Relaxed structures from a DFT study of Co on Ga's site in GaN (P63mc)

They can include metastable forms and reference structures, such as a clean host or a free molecule. Learned potentials proposed many of the starting structures, and made any amorphous part.

A periodic cell (CoGa149N150, charge +1, net moment 5 μB), relaxed in r2SCAN:
300
Lattice="15.919 0 0 -7.9595 13.7863 0 0 0 15.5531" pbc="T T T"
Co -0.001 1.838 0.002
Ga 6.369 1.84 0
Ga 9.549 1.84 0
Ga 3.196 1.852 0.008
Ga 12.721 1.852 0.008
Ga -1.611 4.6 0.008
Ga 1.609 4.6 0.008
Ga 4.782 4.6 0.001
Ga 7.959 4.597 0
Ga 11.135 4.6 0.001
Ga -3.187 7.354 0
Ga -0.001 7.355 0.002
Ga 3.186 7.354 0
Ga 6.368 7.352 0
Ga 9.55 7.352 0
Ga -4.777 10.107 0
Ga -1.592 10.111 0
Ga 1.59 10.111 0
Ga 4.775 10.107 0
Ga 7.959 10.102 0.001
Ga -6.373 12.849 0.008
Ga 6.372 12.849 0.008
Ga -3.182 12.866 0.002
Ga -0.001 12.866 0
Ga 3.181 12.866 0.002
N -0.001 1.838 1.905
N 3.183 1.839 1.953
N 6.366 1.839 1.952
N 9.551 1.839 1.952
N 12.735 1.839 1.953
N -1.593 4.595 1.953
N 1.592 4.595 1.953
N 4.774 4.595 1.953
N 7.959 4.595 1.952
N 11.143 4.595 1.953
N -3.185 7.352 1.952
N -0.001 7.352 1.953
N 3.183 7.352 1.952
N 6.367 7.353 1.952
N 9.551 7.353 1.952
N -4.777 10.11 1.952
N -1.593 10.11 1.953
N 1.591 10.11 1.953
N 4.776 10.11 1.952
N 7.959 10.111 1.953
N -6.369 12.867 1.953
N -3.185 12.868 1.953
N -0.001 12.868 1.953
N 3.184 12.868 1.953
N 6.368 12.867 1.953
Ga 1.611 0.908 2.593
Ga 4.782 0.916 2.596
Ga 7.959 0.918 2.593
Ga 11.135 0.916 2.596
Ga 14.307 0.908 2.593
Ga -0.001 3.699 2.593
Ga 3.188 3.68 2.599
Ga 6.369 3.677 2.594
Ga 9.549 3.677 2.594
Ga 12.729 3.68 2.599
Ga -1.593 6.442 2.596
Ga 1.592 6.442 2.596
Ga 4.776 6.435 2.594
Ga 7.959 6.434 2.593
Ga 11.141 6.435 2.594
Ga -3.184 9.191 2.593
Ga -0.001 9.193 2.594
Ga 3.182 9.191 2.593
Ga 6.367 9.189 2.594
Ga 9.551 9.189 2.594
Ga -4.77 11.944 2.596
Ga -1.591 11.947 2.594
Ga 1.589 11.947 2.594
Ga 4.769 11.944 2.596
Ga 7.959 11.942 2.599
N 1.588 0.921 4.537
N 4.774 0.919 4.545
N 7.959 0.919 4.545
N 11.144 0.919 4.545
N 14.33 0.921 4.537
N -0.001 3.672 4.537
N 3.183 3.677 4.546
N 6.367 3.676 4.546
N 9.551 3.676 4.546
N 12.734 3.677 4.546
N -1.592 6.433 4.545
N 1.591 6.433 4.545
N 4.775 6.434 4.546
N 7.959 6.434 4.545
N 11.143 6.434 4.546
N -3.185 9.191 4.545
N -0.001 9.191 4.545
N 3.183 9.191 4.545
N 6.367 9.191 4.546
N 9.551 9.191 4.546
N -4.777 11.949 4.545
N -1.593 11.948 4.545
N 1.592 11.948 4.545
N 4.776 11.949 4.545
N 7.959 11.948 4.546
Ga -0.001 1.838 5.188
Ga 3.186 1.84 5.186
Ga 6.368 1.839 5.186
Ga 9.55 1.839 5.186
Ga 12.732 1.84 5.186
Ga -1.595 4.597 5.186
Ga 1.594 4.597 5.186
Ga 4.778 4.597 5.187
Ga 7.959 4.596 5.185
Ga 11.14 4.597 5.187
Ga -3.186 7.353 5.186
Ga -0.001 7.354 5.187
Ga 3.184 7.353 5.186
Ga 6.367 7.352 5.185
Ga 9.55 7.352 5.185
Ga -4.776 10.109 5.186
Ga -1.593 10.11 5.186
Ga 1.591 10.11 5.186
Ga 4.775 10.109 5.186
Ga 7.959 10.107 5.187
Ga -6.368 12.864 5.186
Ga -3.183 12.867 5.187
Ga -0.001 12.867 5.186
Ga 3.182 12.867 5.187
Ga 6.367 12.864 5.186
N -0.001 1.838 7.137
N 3.182 1.838 7.137
N 6.366 1.838 7.138
N 9.551 1.838 7.138
N 12.736 1.838 7.137
N -1.592 4.595 7.137
N 1.59 4.595 7.137
N 4.774 4.595 7.139
N 7.959 4.595 7.138
N 11.143 4.595 7.139
N -3.184 7.352 7.138
N -0.001 7.352 7.139
N 3.183 7.352 7.138
N 6.367 7.353 7.138
N 9.551 7.353 7.138
N -4.776 10.111 7.138
N -1.593 10.11 7.138
N 1.591 10.11 7.138
N 4.775 10.111 7.138
N 7.959 10.111 7.139
N -6.369 12.868 7.137
N -3.185 12.868 7.139
N -0.001 12.867 7.138
N 3.184 12.868 7.139
N 6.367 12.868 7.137
Ga 1.592 0.918 7.776
Ga 4.776 0.919 7.777
Ga 7.959 0.919 7.777
Ga 11.142 0.919 7.777
Ga 14.325 0.918 7.776
Ga -0.001 3.678 7.776
Ga 3.184 3.677 7.776
Ga 6.368 3.676 7.777
Ga 9.55 3.676 7.777
Ga 12.734 3.677 7.776
Ga -1.593 6.435 7.777
Ga 1.591 6.435 7.777
Ga 4.775 6.434 7.777
Ga 7.959 6.434 7.776
Ga 11.142 6.434 7.777
Ga -3.184 9.191 7.777
Ga -0.001 9.192 7.776
Ga 3.183 9.191 7.777
Ga 6.367 9.19 7.777
Ga 9.551 9.19 7.777
Ga -4.776 11.948 7.777
Ga -1.592 11.948 7.776
Ga 1.591 11.948 7.776
Ga 4.774 11.948 7.777
Ga 7.959 11.948 7.776
N 1.592 0.919 9.731
N 4.774 0.92 9.732
N 7.959 0.919 9.73
N 11.144 0.92 9.732
N 14.326 0.919 9.731
N -0.001 3.677 9.731
N 3.182 3.676 9.732
N 6.367 3.676 9.73
N 9.551 3.676 9.73
N 12.736 3.676 9.732
N -1.593 6.433 9.732
N 1.591 6.433 9.732
N 4.775 6.434 9.73
N 7.959 6.434 9.73
N 11.143 6.434 9.73
N -3.185 9.191 9.73
N -0.001 9.191 9.73
N 3.183 9.191 9.73
N 6.367 9.191 9.73
N 9.551 9.191 9.73
N -4.777 11.949 9.732
N -1.593 11.948 9.73
N 1.591 11.948 9.73
N 4.776 11.949 9.732
N 7.959 11.949 9.732
Ga -0.001 1.838 10.356
Ga 3.185 1.838 10.366
Ga 6.368 1.839 10.367
Ga 9.55 1.839 10.367
Ga 12.733 1.838 10.366
Ga -1.593 4.597 10.366
Ga 1.592 4.597 10.366
Ga 4.777 4.597 10.367
Ga 7.959 4.596 10.367
Ga 11.141 4.597 10.367
Ga -3.185 7.353 10.367
Ga -0.001 7.354 10.367
Ga 3.184 7.353 10.367
Ga 6.367 7.353 10.367
Ga 9.55 7.353 10.367
Ga -4.776 10.109 10.367
Ga -1.592 10.11 10.367
Ga 1.591 10.11 10.367
Ga 4.775 10.109 10.367
Ga 7.959 10.108 10.367
Ga -6.368 12.866 10.366
Ga -3.183 12.867 10.367
Ga -0.001 12.867 10.367
Ga 3.182 12.867 10.367
Ga 6.366 12.866 10.366
N -0.001 1.838 12.316
N 3.18 1.838 12.328
N 6.366 1.838 12.323
N 9.552 1.838 12.323
N 12.738 1.838 12.328
N -1.591 4.593 12.328
N 1.589 4.593 12.328
N 4.775 4.595 12.322
N 7.959 4.595 12.322
N 11.143 4.595 12.322
N -3.184 7.352 12.323
N -0.001 7.352 12.322
N 3.182 7.352 12.323
N 6.367 7.353 12.322
N 9.551 7.353 12.322
N -4.777 10.111 12.323
N -1.593 10.11 12.322
N 1.591 10.11 12.322
N 4.775 10.111 12.323
N 7.959 10.11 12.322
N -6.369 12.87 12.328
N -3.185 12.868 12.322
N -0.001 12.867 12.322
N 3.184 12.868 12.322
N 6.368 12.87 12.328
Ga 1.588 0.921 12.941
Ga 14.33 0.921 12.941
Ga -0.001 3.673 12.941
Ga 4.777 0.917 12.958
Ga 7.959 0.918 12.958
Ga 11.14 0.917 12.958
Ga 3.187 3.679 12.957
Ga 6.368 3.677 12.959
Ga 9.549 3.677 12.959
Ga 12.73 3.679 12.957
Ga -1.592 6.437 12.958
Ga 1.591 6.437 12.958
Ga 4.776 6.435 12.959
Ga 7.959 6.434 12.959
Ga 11.142 6.435 12.959
Ga -3.184 9.191 12.958
Ga -0.001 9.192 12.959
Ga 3.182 9.191 12.958
Ga 6.366 9.19 12.959
Ga 9.551 9.19 12.959
Ga -4.773 11.947 12.958
Ga -1.591 11.948 12.959
Ga 1.59 11.948 12.959
Ga 4.772 11.947 12.958
Ga 7.959 11.943 12.957
N 1.563 0.936 14.927
N 4.768 0.919 14.914
N 7.959 0.919 14.913
N 11.15 0.919 14.914
N 14.355 0.936 14.927
N -0.001 3.643 14.927
N 3.183 3.676 14.913
N 6.366 3.676 14.913
N 9.551 3.676 14.913
N 12.735 3.676 14.913
N -1.589 6.427 14.914
N 1.588 6.427 14.914
N 4.774 6.434 14.913
N 7.959 6.434 14.913
N 11.144 6.434 14.913
N -3.184 9.191 14.913
N -0.001 9.189 14.913
N 3.183 9.191 14.913
N 6.367 9.192 14.913
N 9.551 9.192 14.913
N -1.594 11.949 14.913
N 1.593 11.949 14.913
N 7.959 11.949 14.913
N -4.78 11.955 14.914
N 4.779 11.955 14.914

A periodic cell (CoGa149N150, net moment 4 μB), relaxed in r2SCAN:
300
Lattice="15.919 0 0 -7.9595 13.7863 0 0 0 15.5531" pbc="T T T"
Ga 3.173 1.838 -0.001
Ga 6.364 1.838 0
Ga 9.552 1.838 0
Ga 12.744 1.838 -0.001
Ga -1.598 4.598 0.005
Ga 1.595 4.598 0.005
Ga 4.775 4.594 0
Ga 7.958 4.594 0
Ga 11.142 4.594 0
Ga -3.187 7.354 0.001
Ga -0.001 7.354 0.001
Ga 3.184 7.354 0.001
Ga 6.366 7.351 0
Ga 9.55 7.351 0
Ga -4.778 10.108 0.001
Ga -1.594 10.111 0
Ga 1.591 10.111 0
Ga 4.775 10.108 0.001
Ga 7.958 10.106 0
Ga -6.373 12.863 0.002
Ga -3.188 12.867 -0.001
Ga -0.001 12.867 0
Ga 3.185 12.867 -0.001
Ga 6.37 12.863 0.002
N 3.183 1.839 1.95
N 6.366 1.838 1.953
N 9.55 1.838 1.953
N 12.733 1.839 1.95
N -0.001 1.85 1.95
N -1.596 4.601 1.956
N 1.593 4.601 1.956
N 4.775 4.596 1.953
N 7.958 4.595 1.953
N 11.142 4.596 1.953
N -3.186 7.355 1.954
N -0.001 7.355 1.955
N 3.184 7.355 1.954
N 6.367 7.353 1.954
N 9.55 7.353 1.954
N -4.778 10.111 1.954
N -1.594 10.111 1.954
N 1.591 10.111 1.954
N 4.775 10.111 1.954
N 7.958 10.11 1.954
N -6.37 12.869 1.955
N -3.186 12.868 1.953
N -0.001 12.868 1.953
N 3.183 12.868 1.953
N 6.367 12.869 1.955
Ga 1.589 0.926 2.584
Ga 4.774 0.919 2.591
Ga 7.958 0.919 2.592
Ga 11.143 0.919 2.591
Ga 14.328 0.926 2.584
Ga -0.001 3.684 2.591
Ga 3.183 3.677 2.593
Ga 6.366 3.676 2.592
Ga 9.55 3.676 2.592
Ga 12.734 3.677 2.593
Ga -1.594 6.438 2.594
Ga 1.591 6.438 2.594
Ga 4.775 6.434 2.593
Ga 7.958 6.433 2.593
Ga 11.142 6.434 2.593
Ga -3.186 9.193 2.593
Ga -0.001 9.193 2.593
Ga 3.183 9.193 2.593
Ga 6.367 9.191 2.593
Ga 9.55 9.191 2.593
Ga -4.778 11.95 2.592
Ga -1.594 11.949 2.592
Ga 1.591 11.949 2.592
Ga 4.775 11.95 2.592
Ga 7.958 11.949 2.593
N 1.591 0.92 4.542
N 4.774 0.92 4.544
N 7.958 0.92 4.545
N 11.142 0.92 4.544
N 14.326 0.92 4.542
N -0.001 3.68 4.546
N 3.183 3.677 4.546
N 6.366 3.677 4.546
N 9.55 3.677 4.546
N 12.734 3.677 4.546
N -1.593 6.436 4.547
N 1.591 6.436 4.547
N 4.774 6.434 4.546
N 7.958 6.434 4.546
N 11.142 6.434 4.546
N -3.185 9.192 4.546
N -0.001 9.192 4.546
N 3.183 9.192 4.546
N 6.366 9.191 4.546
N 9.55 9.191 4.546
N -4.777 11.949 4.545
N -1.593 11.949 4.545
N 1.591 11.949 4.545
N 4.774 11.949 4.545
N 7.958 11.948 4.546
Ga -0.001 1.84 5.18
Ga 3.182 1.839 5.183
Ga 6.366 1.838 5.184
Ga 9.55 1.838 5.184
Ga 12.734 1.839 5.183
Ga -1.594 4.597 5.184
Ga 1.591 4.597 5.184
Ga 4.775 4.596 5.185
Ga 7.958 4.595 5.185
Ga 11.142 4.596 5.185
Ga -3.186 7.354 5.185
Ga -0.001 7.354 5.186
Ga 3.183 7.354 5.185
Ga 6.366 7.353 5.185
Ga 9.55 7.353 5.185
Ga -4.777 10.111 5.185
Ga -1.593 10.111 5.185
Ga 1.591 10.111 5.185
Ga 4.775 10.111 5.185
Ga 7.958 10.11 5.184
Ga -6.369 12.869 5.182
Ga -3.185 12.868 5.184
Ga -0.001 12.868 5.184
Ga 3.183 12.868 5.184
Ga 6.366 12.869 5.182
N -0.001 1.839 7.135
N 3.182 1.839 7.137
N 6.366 1.838 7.137
N 9.55 1.838 7.137
N 12.734 1.839 7.137
N -1.593 4.596 7.138
N 1.591 4.596 7.138
N 4.774 4.596 7.138
N 7.958 4.595 7.138
N 11.142 4.596 7.138
N -3.185 7.353 7.139
N -0.001 7.353 7.139
N 3.182 7.353 7.139
N 6.366 7.353 7.138
N 9.55 7.353 7.138
N -4.777 10.11 7.138
N -1.593 10.11 7.138
N 1.591 10.11 7.138
N 4.774 10.11 7.138
N 7.958 10.11 7.137
N -6.369 12.868 7.136
N -3.185 12.868 7.137
N -0.001 12.867 7.138
N 3.182 12.868 7.137
N 6.366 12.868 7.136
Ga 1.59 0.92 7.774
Ga 4.774 0.919 7.776
Ga 7.958 0.919 7.776
Ga 11.142 0.919 7.776
Ga 14.326 0.92 7.774
Ga -0.001 3.677 7.775
Ga 3.182 3.677 7.776
Ga 6.366 3.676 7.777
Ga 9.55 3.676 7.777
Ga 12.734 3.677 7.776
Ga -1.593 6.434 7.778
Ga 1.591 6.434 7.778
Ga 4.774 6.434 7.777
Ga 7.958 6.434 7.777
Ga 11.142 6.434 7.777
Ga -3.185 9.191 7.777
Ga -0.001 9.191 7.777
Ga 3.183 9.191 7.777
Ga 6.366 9.191 7.777
Ga 9.55 9.191 7.777
Ga -4.777 11.949 7.775
Ga -1.593 11.949 7.777
Ga 1.591 11.949 7.777
Ga 4.775 11.949 7.775
Ga 7.958 11.948 7.774
N 1.59 0.919 9.728
N 4.774 0.919 9.729
N 7.958 0.919 9.73
N 11.142 0.919 9.729
N 14.326 0.919 9.728
N -0.001 3.677 9.729
N 3.182 3.677 9.73
N 6.366 3.676 9.73
N 9.55 3.676 9.73
N 12.735 3.677 9.73
N -1.593 6.433 9.732
N 1.59 6.433 9.732
N 4.774 6.433 9.73
N 7.958 6.433 9.73
N 11.142 6.433 9.73
N -3.185 9.191 9.73
N -0.001 9.191 9.731
N 3.182 9.191 9.73
N 6.366 9.19 9.73
N 9.55 9.19 9.73
N -4.777 11.948 9.729
N -1.593 11.948 9.73
N 1.591 11.948 9.73
N 4.774 11.948 9.729
N 7.958 11.947 9.728
Ga -0.001 1.839 10.366
Ga 3.182 1.838 10.367
Ga 6.366 1.838 10.369
Ga 9.55 1.838 10.369
Ga 12.734 1.838 10.367
Ga -1.592 4.595 10.37
Ga 1.589 4.595 10.37
Ga 4.774 4.595 10.369
Ga 7.958 4.595 10.369
Ga 11.142 4.595 10.369
Ga -3.185 7.352 10.369
Ga -0.001 7.353 10.37
Ga 3.182 7.352 10.369
Ga 6.366 7.352 10.369
Ga 9.55 7.352 10.369
Ga -4.777 10.11 10.369
Ga -1.593 10.11 10.369
Ga 1.591 10.11 10.369
Ga 4.775 10.11 10.369
Ga 7.958 10.11 10.368
Ga -6.369 12.867 10.366
Ga -3.186 12.867 10.368
Ga -0.001 12.867 10.369
Ga 3.183 12.867 10.368
Ga 6.367 12.867 10.366
N -0.001 1.839 12.318
N 3.182 1.839 12.32
N 6.366 1.837 12.322
N 9.551 1.837 12.322
N 12.734 1.839 12.32
N -1.591 4.594 12.326
N 1.589 4.594 12.326
N 4.774 4.595 12.322
N 7.958 4.594 12.322
N 11.142 4.595 12.322
N -3.185 7.352 12.323
N -0.001 7.353 12.324
N 3.182 7.352 12.323
N 6.366 7.352 12.322
N 9.55 7.352 12.322
N -4.777 10.109 12.322
N -1.593 10.11 12.323
N 1.591 10.11 12.323
N 4.775 10.109 12.322
N 7.958 10.108 12.321
N -6.37 12.865 12.319
N -3.186 12.867 12.322
N -0.001 12.867 12.322
N 3.183 12.867 12.322
N 6.367 12.865 12.319
Ga 1.589 0.918 12.957
Ga 4.772 0.919 12.96
Ga 7.958 0.919 12.961
Ga 11.144 0.919 12.96
Ga 14.327 0.918 12.957
Ga -0.001 3.672 12.968
Ga 3.182 3.676 12.961
Ga 6.366 3.676 12.961
Ga 9.55 3.676 12.961
Ga 12.734 3.676 12.961
Ga -1.593 6.433 12.963
Ga 1.59 6.433 12.963
Ga 4.774 6.433 12.961
Ga 7.958 6.433 12.961
Ga 11.142 6.433 12.961
Ga -3.185 9.191 12.961
Ga -0.001 9.191 12.962
Ga 3.183 9.191 12.961
Ga 6.366 9.19 12.961
Ga 9.55 9.19 12.961
Ga -4.778 11.948 12.961
Ga -1.594 11.948 12.961
Ga 1.591 11.948 12.961
Ga 4.776 11.948 12.961
Ga 7.958 11.947 12.96
N 1.584 0.905 14.905
N 4.77 0.92 14.914
N 7.958 0.919 14.914
N 11.147 0.92 14.914
N 14.332 0.905 14.905
N -0.001 3.69 14.93
N 3.182 3.675 14.914
N 6.366 3.676 14.914
N 9.55 3.676 14.914
N 12.734 3.675 14.914
N -1.595 6.437 14.916
N 1.592 6.437 14.916
N 4.774 6.432 14.915
N 7.958 6.432 14.914
N 11.142 6.432 14.915
N -3.185 9.191 14.914
N -0.001 9.192 14.915
N 3.183 9.191 14.914
N 6.366 9.188 14.914
N 9.55 9.188 14.914
N -4.778 11.945 14.914
N -1.594 11.949 14.914
N 1.591 11.949 14.914
N 4.775 11.945 14.914
N 7.958 11.942 14.914
Co -0.002 1.845 15.543

A periodic cell (CoGa149N150, charge -1, net moment 3 μB), relaxed in r2SCAN:
300
Lattice="15.919 0 0 -7.9595 13.7863 0 0 0 15.5531" pbc="T T T"
Ga 6.367 1.838 0.001
Ga 9.55 1.838 0.001
Ga 4.769 4.592 -0.001
Ga 7.958 4.596 0.001
Ga 11.147 4.592 -0.001
Ga -3.185 7.353 0.001
Ga 3.183 7.353 0.001
Ga 6.366 7.353 0.001
Ga 9.55 7.353 0.001
Ga -4.777 10.11 0.001
Ga -1.594 10.11 -0.001
Ga 1.591 10.11 -0.001
Ga 4.774 10.11 0.001
Ga 7.958 10.116 -0.001
Ga -0.001 12.868 -0.001
N -0.001 1.838 2.019
N 3.186 1.838 1.954
N 6.368 1.839 1.956
N 9.548 1.839 1.956
N 12.73 1.838 1.954
N -1.595 4.599 1.954
N 1.592 4.599 1.954
N 4.775 4.596 1.955
N 7.958 4.596 1.955
N 11.141 4.596 1.955
N -3.186 7.354 1.956
N -0.001 7.354 1.953
N 3.184 7.354 1.956
N 6.367 7.353 1.955
N 9.55 7.353 1.955
N -4.777 10.108 1.956
N -1.593 10.11 1.954
N 1.591 10.11 1.954
N 4.774 10.108 1.956
N 7.958 10.109 1.955
N -6.367 12.865 1.954
N -3.184 12.867 1.953
N -0.001 12.867 1.954
N 3.182 12.867 1.953
N 6.364 12.865 1.954
Ga 1.576 0.927 2.584
Ga 4.77 0.921 2.589
Ga 7.958 0.92 2.592
Ga 11.146 0.921 2.589
Ga 14.34 0.927 2.584
Ga -0.001 3.66 2.584
Ga 3.177 3.673 2.587
Ga 6.365 3.676 2.591
Ga 9.552 3.676 2.591
Ga 12.74 3.673 2.587
Ga -1.593 6.429 2.589
Ga 1.59 6.429 2.589
Ga 4.773 6.433 2.591
Ga 7.958 6.434 2.592
Ga 11.143 6.433 2.591
Ga -3.186 9.191 2.592
Ga -0.001 9.189 2.59
Ga 3.183 9.191 2.592
Ga 6.367 9.192 2.591
Ga 9.549 9.192 2.591
Ga -1.595 11.949 2.59
Ga 1.592 11.949 2.59
Ga -4.781 11.951 2.589
Ga 4.778 11.951 2.589
Ga 7.958 11.955 2.587
N 4.777 0.919 4.546
N 7.958 0.919 4.547
N 11.139 0.919 4.546
N 3.183 3.677 4.545
N 6.367 3.677 4.546
N 9.549 3.677 4.546
N 12.733 3.677 4.545
N -1.594 6.436 4.546
N 1.592 6.436 4.546
N 4.775 6.434 4.546
N 7.958 6.434 4.547
N 11.141 6.434 4.546
N -3.185 9.191 4.547
N -0.001 9.192 4.546
N 3.182 9.191 4.547
N 6.366 9.19 4.546
N 9.55 9.19 4.546
N -4.775 11.946 4.546
N -1.593 11.948 4.546
N 1.59 11.948 4.546
N 4.773 11.946 4.546
N 7.958 11.947 4.545
N 1.599 0.915 4.555
N 14.318 0.915 4.555
N -0.001 3.686 4.555
Ga -0.001 1.838 5.168
Ga 3.182 1.837 5.182
Ga 6.366 1.838 5.183
Ga 9.551 1.838 5.183
Ga 12.735 1.837 5.182
Ga -1.592 4.596 5.182
Ga 1.589 4.596 5.182
Ga 4.772 4.595 5.182
Ga 7.958 4.595 5.184
Ga 11.144 4.595 5.182
Ga -3.184 7.353 5.183
Ga -0.001 7.352 5.182
Ga 3.182 7.353 5.183
Ga 6.366 7.353 5.184
Ga 9.55 7.353 5.184
Ga -4.777 10.111 5.183
Ga -1.593 10.11 5.184
Ga 1.59 10.11 5.184
Ga 4.774 10.111 5.183
Ga 7.958 10.112 5.182
Ga -6.368 12.869 5.182
Ga -3.186 12.868 5.182
Ga -0.001 12.867 5.184
Ga 3.183 12.868 5.182
Ga 6.366 12.869 5.182
N -0.001 1.838 7.131
N 3.185 1.839 7.138
N 6.367 1.839 7.137
N 9.549 1.839 7.138
N 12.732 1.839 7.138
N -1.595 4.597 7.138
N 1.592 4.597 7.138
N 4.776 4.596 7.137
N 7.958 4.596 7.138
N 11.141 4.596 7.137
N -3.186 7.353 7.137
N -0.001 7.354 7.137
N 3.183 7.353 7.138
N 6.367 7.353 7.138
N 9.55 7.353 7.138
N -4.777 10.109 7.138
N -1.593 10.11 7.138
N 1.59 10.11 7.138
N 4.774 10.109 7.138
N 7.958 10.109 7.137
N -6.368 12.865 7.138
N -3.184 12.867 7.137
N -0.001 12.867 7.138
N 3.182 12.867 7.137
N 6.366 12.865 7.138
Ga 1.589 0.92 7.772
Ga 4.774 0.919 7.776
Ga 7.958 0.92 7.777
Ga 11.143 0.919 7.776
Ga 14.328 0.92 7.772
Ga -0.001 3.674 7.772
Ga 3.182 3.677 7.775
Ga 6.366 3.676 7.777
Ga 9.551 3.676 7.777
Ga 12.734 3.677 7.775
Ga -1.593 6.433 7.776
Ga 1.59 6.433 7.776
Ga 4.774 6.433 7.777
Ga 7.958 6.434 7.777
Ga 11.142 6.433 7.777
Ga -3.185 9.191 7.777
Ga -0.001 9.19 7.777
Ga 3.183 9.191 7.777
Ga 6.367 9.192 7.777
Ga 9.55 9.192 7.777
Ga -4.778 11.949 7.776
Ga -1.594 11.949 7.777
Ga 1.591 11.949 7.777
Ga 4.775 11.949 7.776
Ga 7.958 11.948 7.775
N 1.591 0.919 9.724
N 4.776 0.918 9.728
N 7.958 0.919 9.73
N 11.141 0.918 9.728
N 14.326 0.919 9.724
N -0.001 3.676 9.724
N 3.184 3.677 9.725
N 6.366 3.677 9.73
N 9.55 3.677 9.73
N 12.732 3.677 9.725
N -1.593 6.435 9.728
N 1.59 6.435 9.728
N 4.775 6.434 9.73
N 7.958 6.434 9.73
N 11.142 6.434 9.73
N -3.185 9.191 9.73
N -0.001 9.191 9.731
N 3.182 9.191 9.73
N 6.366 9.191 9.73
N 9.55 9.191 9.73
N -4.776 11.948 9.728
N -1.593 11.948 9.731
N 1.59 11.948 9.731
N 4.773 11.948 9.728
N 7.958 11.947 9.725
Ga -0.001 1.838 10.375
Ga 3.181 1.838 10.368
Ga 6.365 1.838 10.371
Ga 9.551 1.838 10.371
Ga 12.736 1.838 10.368
Ga -1.592 4.594 10.368
Ga 1.59 4.594 10.368
Ga 4.773 4.595 10.371
Ga 7.958 4.595 10.37
Ga 11.144 4.595 10.371
Ga -3.184 7.352 10.371
Ga -0.001 7.351 10.371
Ga 3.181 7.352 10.371
Ga 6.366 7.353 10.37
Ga 9.551 7.353 10.37
Ga -4.777 10.111 10.371
Ga -1.593 10.11 10.371
Ga 1.591 10.11 10.371
Ga 4.775 10.111 10.371
Ga 7.958 10.112 10.371
Ga -6.37 12.869 10.368
Ga -3.187 12.868 10.371
Ga -0.001 12.868 10.371
Ga 3.184 12.868 10.371
Ga 6.367 12.869 10.368
N -0.001 1.838 12.318
N 3.186 1.841 12.313
N 6.367 1.838 12.322
N 9.549 1.839 12.322
N 12.73 1.841 12.313
N -1.597 4.597 12.313
N 1.595 4.597 12.313
N 4.776 4.596 12.322
N 7.958 4.596 12.323
N 11.141 4.596 12.322
N -3.186 7.353 12.322
N -0.001 7.352 12.323
N 3.183 7.353 12.322
N 6.366 7.353 12.323
N 9.55 7.353 12.323
N -4.777 10.109 12.322
N -1.593 10.11 12.323
N 1.591 10.11 12.323
N 4.774 10.109 12.322
N 7.958 10.109 12.322
N -6.369 12.863 12.313
N -3.186 12.868 12.323
N -0.001 12.867 12.323
N 3.183 12.868 12.323
N 6.367 12.863 12.313
Ga 1.591 0.919 12.979
Ga 4.77 0.922 12.965
Ga 7.958 0.92 12.963
Ga 11.147 0.922 12.965
Ga 14.326 0.919 12.979
Ga -0.001 3.677 12.979
Ga 3.178 3.674 12.963
Ga 6.365 3.676 12.963
Ga 9.551 3.676 12.963
Ga 12.738 3.674 12.963
Ga -1.593 6.428 12.965
Ga 1.591 6.428 12.965
Ga 4.773 6.433 12.963
Ga 7.958 6.434 12.962
Ga 11.143 6.433 12.963
Ga -3.186 9.19 12.963
Ga -0.001 9.189 12.963
Ga 3.183 9.19 12.963
Ga 6.367 9.192 12.963
Ga 9.55 9.192 12.963
Ga -1.595 11.949 12.963
Ga 1.592 11.949 12.963
Ga -4.782 11.951 12.965
Ga 4.779 11.951 12.965
Ga 7.958 11.953 12.963
N 1.643 0.889 14.893
N 4.788 0.921 14.915
N 7.958 0.92 14.915
N 11.129 0.921 14.915
N 14.274 0.889 14.893
N -0.001 3.737 14.893
N 3.185 3.678 14.914
N 6.368 3.678 14.916
N 9.549 3.678 14.916
N 12.731 3.678 14.914
N -1.601 6.445 14.915
N 1.599 6.445 14.915
N 4.777 6.434 14.916
N 7.958 6.434 14.915
N 11.14 6.434 14.916
N -3.186 9.191 14.915
N -0.001 9.192 14.916
N 3.183 9.191 14.915
N 6.367 9.189 14.916
N 9.549 9.189 14.916
N -4.772 11.936 14.915
N -1.592 11.948 14.916
N 1.59 11.948 14.916
N 4.769 11.936 14.915
N 7.958 11.945 14.914
Ga 3.169 1.83 15.547
Ga 12.748 1.83 15.547
Ga -1.579 4.588 15.547
Ga 1.576 4.588 15.547
Ga -0.001 7.348 15.55
Ga -6.368 12.884 15.547
Ga -3.189 12.87 15.55
Ga 3.187 12.87 15.55
Ga 6.366 12.884 15.547
Co -0.001 1.838 15.55
